Relaxed structures from a DFT study of interstitial Ni at the As core of the 30° Shockley partial in GaAs (F-43m)

They can include metastable forms and reference structures, such as a clean host or a free molecule. Learned potentials proposed many of the starting structures, and made any amorphous part.

The defect in the dipole's cell (As288Ga288Ni, charge -1, net moment 1 μB), relaxed in r2SCAN:
577
Lattice="21.4436 -19.6645 0.9696 20.3312 19.6645 -0.8532 0 0 16.0337" pbc="T T T"
As 12.494 9.407 -0.365
Ga 28.725 10.225 -0.281
As 17.194 6.129 -0.189
As 24.152 6.123 -0.152
Ga 19.514 6.94 -0.154
Ga 26.458 6.938 -0.204
As 19.489 9.394 -0.164
As 26.428 9.388 -0.205
Ga 14.829 10.215 -0.236
Ga 21.806 10.208 -0.156
As 14.853 12.676 -0.206
Ga 24.219 3.672 -0.1
As 21.807 12.663 -0.118
Ga 17.185 13.487 -0.131
Ga 24.119 13.481 -0.143
As 24.143 15.935 -0.066
Ga 15.201 0.391 0.049
As 17.246 15.942 -0.044
Ga 19.576 16.777 -0.014
As 12.952 -0.477 0.105
Ga 26.859 -2.856 0.234
Ga 12.993 -2.929 0.285
As 31.641 -3.584 0.393
Ga 10.733 -6.308 0.481
Ga 31.622 -6.065 0.492
As 10.76 -3.9 0.505
As 8.393 -7.008 0.605
Ga 6.11 -2.889 0.737
Ga 33.998 -2.806 0.861
As 6.126 -0.417 0.911
Ga 3.889 0.442 0.991
As 41.201 -0.424 1.108
Ga 38.919 0.412 1.165
As 4.227 2.886 1.202
As 34.16 -0.365 1.281
Ga 6.611 3.656 1.282
As 6.64 6.126 1.363
Ga 34.488 3.746 1.508
As 34.527 6.187 1.54
Ga 8.976 6.934 1.555
Ga 11.327 10.255 1.613
As 11.473 2.815 1.706
As 32.188 2.995 1.676
As 13.695 6.131 1.718
Ga 29.908 6.996 1.674
As 29.893 9.434 1.699
Ga 13.776 3.674 1.818
As 27.622 6.135 1.792
Ga 16.021 6.947 1.802
As 16.002 9.403 1.782
As 22.962 9.39 1.845
Ga 18.327 10.214 1.838
Ga 25.272 10.203 1.808
As 25.264 12.652 1.843
As 9.564 -0.645 1.882
As 18.438 2.856 1.905
As 25.381 2.857 1.909
Ga 20.747 3.671 1.916
Ga 27.678 3.679 1.85
As 20.681 6.124 1.859
Ga 22.993 6.938 1.853
As 18.34 12.67 1.876
Ga 20.66 13.488 1.897
As 23.22 -0.419 2.047
As 30.04 -0.407 1.954
Ga 11.764 0.383 2.044
Ga 25.519 0.404 2.008
As 20.706 15.943 1.981
Ga 23.022 16.775 1.965
As 16.302 -0.423 2.095
Ga 18.59 0.406 2.056
As 18.725 -16.789 2.211
Ga 21.038 -15.958 2.178
As 21.044 -3.686 2.189
Ga 16.416 -2.875 2.212
Ga 23.355 -2.87 2.189
As 21.104 -13.502 2.252
Ga 16.498 -12.67 2.313
Ga 23.425 -12.684 2.261
As 16.503 -10.221 2.337
As 23.448 -10.227 2.287
Ga 18.812 -9.406 2.29
Ga 25.773 -9.413 2.331
As 18.791 -6.954 2.274
As 25.766 -6.956 2.304
Ga 14.164 -6.167 2.349
Ga 21.101 -6.138 2.255
As 14.129 -3.717 2.3
As 28.05 -3.676 2.282
Ga 30.371 -2.82 2.319
Ga 28.091 -6.132 2.374
Ga 32.167 0.655 2.377
As 30.447 -10.253 2.478
Ga 11.883 -9.454 2.466
As 11.874 -7.019 2.494
As 32.792 -6.933 2.532
Ga 9.563 -3.033 2.456
Ga 7.237 -6.201 2.627
As 7.249 -3.761 2.687
Ga 35.134 -6.149 2.756
As 35.188 -3.692 2.844
Ga 7.48 0.395 2.818
Ga 37.544 -2.89 2.941
As 2.801 -0.425 2.986
Ga 0.527 0.421 3.041
As 37.782 -0.437 3.153
Ga 35.502 0.365 3.249
As 7.816 2.816 3.277
As 35.614 2.854 3.463
Ga 10.19 3.594 3.615
As 10.165 6.079 3.583
Ga 33.38 6.991 3.565
As 12.495 9.409 3.645
Ga 31.083 3.849 3.691
As 31.05 6.263 3.683
Ga 12.495 6.934 3.694
Ga 28.738 10.227 3.725
As 28.84 2.863 3.842
As 17.195 6.129 3.823
Ga 26.465 6.95 3.802
As 19.492 9.396 3.844
As 26.433 9.4 3.802
Ga 14.827 10.222 3.774
As 14.847 12.685 3.805
As 14.955 2.852 3.856
As 21.917 2.854 3.932
Ga 17.268 3.674 3.896
Ga 24.219 3.672 3.908
As 24.159 6.126 3.855
Ga 19.515 6.941 3.857
Ga 21.809 10.213 3.853
As 21.818 12.668 3.889
Ga 17.18 13.49 3.884
Ga 24.132 13.489 3.865
As 24.177 15.945 3.936
Ga 22.058 0.403 4.041
Ga 28.912 0.382 3.979
As 17.234 15.945 3.977
Ga 19.563 16.776 4.001
As 12.797 -0.44 4.129
As 19.765 -0.417 4.062
As 26.627 -0.42 4.055
Ga 15.096 0.402 4.066
As 22.182 -16.783 4.173
Ga 17.575 -15.964 4.233
Ga 24.516 -15.953 4.182
As 17.578 -3.691 4.218
As 24.53 -3.691 4.217
Ga 19.877 -2.868 4.183
Ga 26.847 -2.863 4.25
As 17.639 -13.506 4.3
As 24.583 -13.497 4.267
Ga 19.949 -12.684 4.265
Ga 26.919 -12.694 4.327
As 19.965 -10.228 4.292
As 26.951 -10.228 4.346
Ga 22.281 -9.411 4.288
As 15.329 -6.964 4.344
As 22.266 -6.956 4.269
Ga 17.631 -6.142 4.279
Ga 24.585 -6.144 4.292
Ga 12.95 -2.891 4.288
As 13.05 -10.24 4.446
Ga 15.349 -9.411 4.353
As 29.296 -6.93 4.404
As 31.657 -3.582 4.398
Ga 29.283 -9.404 4.455
Ga 10.693 -6.171 4.489
Ga 31.627 -6.065 4.498
As 10.666 -3.715 4.506
As 8.392 -6.993 4.614
Ga 6.164 -2.899 4.739
Ga 34.037 -2.845 4.855
As 6.356 -0.435 4.852
Ga 4.054 0.415 4.946
Ga 32.252 0.651 4.861
As 41.146 -0.424 5.141
Ga 38.861 0.414 5.209
As 4.246 2.874 5.201
As 34.373 -0.432 5.278
Ga 6.603 3.669 5.268
As 6.646 6.135 5.363
Ga 34.509 3.752 5.486
As 34.535 6.192 5.547
As 32.226 2.975 5.639
Ga 8.987 6.93 5.551
Ga 11.326 10.258 5.621
As 11.405 2.801 5.693
As 13.684 6.121 5.728
Ga 29.903 7.009 5.713
As 29.891 9.444 5.72
Ga 13.73 3.658 5.812
Ga 27.67 3.686 5.828
As 27.618 6.141 5.801
Ga 16.012 6.941 5.81
As 16.001 9.399 5.788
Ga 18.327 10.211 5.845
Ga 25.273 10.204 5.818
As 30.24 -0.35 5.948
As 18.445 2.857 5.919
As 25.375 2.857 5.918
Ga 20.752 3.672 5.928
As 20.684 6.124 5.868
Ga 22.995 6.938 5.859
As 22.963 9.39 5.853
As 18.345 12.667 5.881
As 25.264 12.653 5.855
Ga 20.666 13.489 5.901
Ga 18.588 0.406 6.043
Ga 25.482 0.404 6.045
As 20.721 15.944 5.981
Ga 23.04 16.782 5.962
As 16.299 -0.419 6.066
As 23.194 -0.422 6.072
Ga 11.601 0.372 6.121
As 18.714 -16.787 6.222
Ga 21.032 -15.957 6.188
As 21.04 -3.687 6.202
Ga 16.404 -2.871 6.209
Ga 23.35 -2.872 6.201
As 21.101 -13.501 6.261
Ga 16.504 -12.666 6.32
Ga 23.422 -12.678 6.27
As 16.504 -10.218 6.349
As 23.45 -10.221 6.295
Ga 18.812 -9.404 6.302
Ga 25.777 -9.408 6.337
As 18.788 -6.953 6.287
As 25.775 -6.948 6.309
Ga 14.158 -6.152 6.348
Ga 21.098 -6.139 6.267
As 14.113 -3.701 6.29
As 28.073 -3.655 6.285
Ga 30.399 -2.782 6.317
Ga 28.101 -6.116 6.379
As 30.449 -10.256 6.483
Ga 11.879 -9.439 6.453
As 11.866 -7.002 6.458
As 32.788 -6.931 6.543
Ga 7.236 -6.195 6.643
Ga 9.534 -2.968 6.578
As 7.239 -3.76 6.724
Ga 35.129 -6.147 6.776
As 35.173 -3.688 6.879
As 2.867 -0.417 6.935
Ga 7.405 0.408 6.941
Ga 37.525 -2.878 6.961
As 9.576 -0.599 7.028
Ga 0.581 0.418 7.006
As 37.699 -0.419 7.207
Ga 35.406 0.444 7.337
As 7.764 2.842 7.288
As 35.598 2.901 7.482
Ga 10.152 3.591 7.614
As 10.155 6.08 7.591
Ga 33.373 6.993 7.571
Ga 31.084 3.73 7.677
As 31.07 6.182 7.68
Ga 12.485 6.934 7.7
As 12.494 9.409 7.651
Ga 28.726 10.236 7.735
As 14.943 2.848 7.85
As 28.812 2.886 7.84
As 17.195 6.132 7.83
Ga 26.459 6.942 7.813
As 26.43 9.393 7.812
Ga 14.829 10.216 7.781
As 14.855 12.677 7.811
Ga 28.998 0.442 7.912
As 21.917 2.852 7.944
Ga 17.253 3.678 7.897
Ga 24.22 3.673 7.919
As 24.153 6.125 7.865
Ga 19.515 6.942 7.865
As 19.491 9.396 7.853
Ga 21.808 10.212 7.861
As 21.812 12.667 7.899
Ga 17.187 13.488 7.886
Ga 24.124 13.489 7.873
As 24.158 15.943 7.949
As 26.698 -0.408 8.031
As 17.25 15.943 7.973
Ga 19.582 16.777 8.002
As 12.897 -0.431 8.112
As 19.73 -0.417 8.077
Ga 15.159 0.398 8.065
Ga 22.028 0.399 8.059
As 22.191 -16.784 8.173
Ga 17.577 -15.959 8.247
Ga 24.523 -15.958 8.182
As 17.561 -3.686 8.225
As 24.541 -3.684 8.222
Ga 19.864 -2.868 8.192
As 17.638 -13.502 8.31
As 24.587 -13.5 8.266
Ga 19.95 -12.682 8.274
Ga 26.921 -12.694 8.329
As 19.969 -10.226 8.3
Ga 22.285 -9.408 8.297
As 22.272 -6.953 8.276
Ga 17.618 -6.138 8.288
Ga 24.592 -6.139 8.297
Ga 12.952 -2.886 8.296
Ga 26.859 -2.856 8.251
As 26.95 -10.228 8.351
Ga 15.338 -9.408 8.361
As 15.312 -6.958 8.351
As 29.292 -6.927 8.411
As 31.642 -3.583 8.409
As 13.031 -10.224 8.453
Ga 29.28 -9.399 8.455
Ga 10.727 -6.252 8.498
Ga 31.622 -6.064 8.508
As 10.719 -3.845 8.507
As 8.397 -6.997 8.622
Ga 6.127 -2.87 8.754
Ga 33.998 -2.806 8.878
As 6.212 -0.405 8.925
Ga 3.956 0.425 8.987
As 41.213 -0.424 9.122
Ga 38.928 0.411 9.18
As 4.219 2.88 9.217
As 34.159 -0.365 9.298
Ga 6.579 3.68 9.277
As 6.634 6.145 9.376
Ga 34.488 3.747 9.524
Ga 8.973 6.953 9.544
As 34.527 6.188 9.555
Ga 11.327 10.259 9.627
As 11.408 2.809 9.685
As 32.189 2.996 9.692
As 13.685 6.128 9.731
Ga 29.909 7.001 9.691
As 29.892 9.439 9.715
Ga 13.723 3.667 9.806
As 27.623 6.137 9.809
Ga 16.013 6.943 9.818
As 16 9.401 9.799
Ga 25.272 10.206 9.825
As 18.433 2.856 9.922
As 25.383 2.857 9.927
Ga 20.744 3.67 9.934
Ga 27.679 3.681 9.867
As 20.68 6.123 9.877
Ga 22.992 6.938 9.87
As 22.962 9.39 9.862
Ga 18.325 10.214 9.854
As 18.341 12.67 9.892
As 25.265 12.654 9.86
Ga 20.662 13.489 9.913
As 9.511 -0.605 9.954
As 30.041 -0.407 9.97
Ga 25.519 0.404 10.024
As 20.712 15.944 9.998
Ga 23.031 16.779 9.979
As 16.276 -0.417 10.11
As 23.22 -0.42 10.062
Ga 11.69 0.38 10.086
Ga 18.57 0.405 10.074
As 18.726 -16.789 10.225
Ga 21.039 -15.959 10.191
As 21.043 -3.686 10.203
Ga 16.399 -2.869 10.227
Ga 23.355 -2.871 10.205
As 21.106 -13.503 10.267
Ga 16.499 -12.669 10.329
Ga 23.426 -12.684 10.275
As 23.45 -10.227 10.303
Ga 18.812 -9.406 10.306
Ga 25.774 -9.412 10.344
As 18.79 -6.954 10.288
As 25.767 -6.955 10.318
Ga 21.101 -6.138 10.271
As 14.105 -3.697 10.307
As 28.051 -3.676 10.298
Ga 30.371 -2.819 10.336
As 16.503 -10.22 10.351
Ga 14.152 -6.148 10.365
Ga 28.092 -6.132 10.39
Ga 32.167 0.656 10.394
As 30.444 -10.24 10.485
Ga 11.876 -9.432 10.484
As 11.86 -6.991 10.513
As 32.793 -6.93 10.549
Ga 9.546 -2.955 10.484
Ga 7.237 -6.194 10.642
As 7.253 -3.759 10.706
Ga 35.135 -6.148 10.773
As 35.189 -3.69 10.86
Ga 7.53 0.402 10.915
Ga 37.546 -2.89 10.956
As 2.834 -0.421 10.989
Ga 0.551 0.418 11.05
As 37.785 -0.437 11.167
Ga 35.504 0.365 11.263
As 7.775 2.846 11.279
As 35.616 2.854 11.478
Ga 10.132 3.645 11.574
As 10.149 6.116 11.576
Ga 33.379 6.992 11.578
Ga 31.083 3.849 11.707
As 31.05 6.263 11.698
Ga 12.488 6.936 11.706
As 12.495 9.411 11.661
Ga 28.738 10.227 11.741
As 17.189 6.124 11.839
Ga 26.465 6.95 11.819
As 26.433 9.4 11.818
Ga 14.826 10.223 11.79
As 14.847 12.685 11.822
As 14.928 2.846 11.85
As 21.917 2.853 11.948
As 28.841 2.863 11.859
Ga 17.25 3.669 11.905
Ga 24.219 3.672 11.924
As 24.159 6.125 11.871
Ga 19.51 6.938 11.873
As 19.489 9.393 11.861
Ga 21.806 10.21 11.87
As 21.814 12.665 11.906
Ga 17.18 13.49 11.9
Ga 24.128 13.487 11.88
Ga 28.912 0.382 11.995
As 17.235 15.945 11.993
As 24.171 15.942 11.958
Ga 19.564 16.776 12.015
As 19.763 -0.418 12.072
As 26.628 -0.421 12.071
Ga 15.079 0.399 12.094
Ga 22.057 0.402 12.054
As 22.178 -16.784 12.187
Ga 17.577 -15.965 12.249
Ga 24.508 -15.955 12.194
As 17.575 -3.691 12.227
As 24.531 -3.692 12.233
Ga 19.875 -2.869 12.196
As 12.772 -0.434 12.169
As 17.64 -13.506 12.315
As 24.582 -13.498 12.28
Ga 19.951 -12.685 12.28
Ga 26.915 -12.682 12.339
As 19.967 -10.228 12.307
Ga 22.283 -9.411 12.304
As 22.267 -6.957 12.284
Ga 17.63 -6.142 12.293
Ga 24.586 -6.145 12.308
Ga 12.949 -2.882 12.314
Ga 26.847 -2.865 12.267
As 26.949 -10.22 12.362
Ga 15.349 -9.41 12.366
As 15.327 -6.963 12.352
As 29.297 -6.93 12.422
As 31.657 -3.582 12.415
As 13.049 -10.238 12.455
Ga 29.283 -9.404 12.47
Ga 10.684 -6.152 12.521
Ga 31.628 -6.065 12.514
As 10.655 -3.685 12.534
As 8.389 -6.993 12.63
Ga 6.159 -2.909 12.748
Ga 34.038 -2.844 12.871
As 6.334 -0.449 12.891
Ga 32.252 0.651 12.877
Ga 4.043 0.415 12.983
As 41.153 -0.423 13.148
Ga 38.866 0.413 13.221
As 4.229 2.876 13.215
As 34.374 -0.431 13.293
Ga 6.576 3.683 13.255
As 6.633 6.144 13.379
Ga 34.51 3.751 13.501
As 11.363 2.862 13.631
As 34.536 6.19 13.56
Ga 8.973 6.931 13.554
Ga 11.326 10.256 13.637
As 32.227 2.975 13.656
As 13.672 6.104 13.742
Ga 29.903 7.006 13.73
As 29.891 9.44 13.736
Ga 13.741 3.632 13.832
Ga 27.67 3.684 13.845
As 27.617 6.139 13.817
Ga 16.003 6.933 13.825
As 15.996 9.393 13.805
Ga 25.27 10.199 13.835
As 18.44 2.855 13.926
As 25.375 2.856 13.935
Ga 20.749 3.67 13.941
As 20.682 6.123 13.883
Ga 22.993 6.936 13.875
As 22.961 9.387 13.869
Ga 18.323 10.207 13.862
As 25.257 12.647 13.873
As 18.341 12.663 13.897
Ga 20.661 13.486 13.918
As 30.24 -0.35 13.964
As 20.713 15.942 13.999
Ga 23.03 16.781 13.981
As 16.312 -0.425 14.076
As 23.195 -0.423 14.085
Ga 18.598 0.405 14.057
Ga 25.483 0.403 14.06
As 18.714 -16.788 14.24
Ga 21.032 -15.958 14.205
As 21.041 -3.688 14.215
Ga 16.414 -2.877 14.224
Ga 23.35 -2.873 14.216
Ga 11.662 0.353 14.21
As 21.102 -13.501 14.277
Ga 16.505 -12.667 14.334
Ga 23.423 -12.679 14.285
As 23.45 -10.222 14.312
Ga 18.813 -9.406 14.316
As 18.79 -6.955 14.3
As 25.775 -6.948 14.329
Ga 21.1 -6.14 14.282
As 14.126 -3.717 14.298
As 28.073 -3.657 14.303
Ga 30.399 -2.783 14.334
As 16.506 -10.219 14.361
Ga 25.777 -9.408 14.357
Ga 14.166 -6.166 14.362
Ga 28.103 -6.119 14.397
As 30.447 -10.255 14.503
Ga 11.881 -9.451 14.466
As 11.873 -7.015 14.468
As 32.788 -6.931 14.561
Ga 9.541 -3.051 14.649
Ga 7.23 -6.211 14.659
As 7.226 -3.772 14.742
Ni 9.696 1.504 14.748
Ga 35.128 -6.147 14.793
As 35.173 -3.688 14.896
Ga 37.524 -2.878 14.976
As 2.843 -0.417 14.96
Ga 0.563 0.419 15.025
Ga 7.305 0.393 14.983
As 37.7 -0.418 15.219
As 7.737 2.846 15.264
As 9.455 -0.686 15.412
Ga 35.407 0.444 15.351
As 35.597 2.901 15.499
As 10.149 6.101 15.614
Ga 33.375 6.986 15.585
Ga 10.251 3.652 15.684
Ga 31.084 3.728 15.693
As 31.07 6.179 15.697
Ga 12.493 6.932 15.718
Ga 28.997 0.441 15.929
As 14.949 2.837 15.874
As 28.812 2.885 15.857
Ga 17.261 3.676 15.909
As 26.697 -0.409 16.048
As 21.916 2.851 15.958
As 19.739 -0.418 16.091
Ga 22.034 0.399 16.074
As 22.188 -16.784 16.194
Ga 24.52 -15.955 16.2
As 17.569 -3.691 16.24
As 24.54 -3.684 16.239
Ga 19.87 -2.869 16.207
Ga 17.577 -15.959 16.265
As 17.638 -13.501 16.327
As 24.585 -13.499 16.286
Ga 19.95 -12.683 16.291
As 19.969 -10.226 16.317
Ga 22.285 -9.409 16.314
As 22.271 -6.954 16.293
Ga 17.624 -6.143 16.304
Ga 24.591 -6.139 16.316
Ga 26.92 -12.696 16.352
As 26.95 -10.231 16.374
Ga 15.342 -9.417 16.376
As 15.32 -6.967 16.366
As 29.292 -6.932 16.431
As 13.035 -10.234 16.465
Ga 29.281 -9.406 16.479
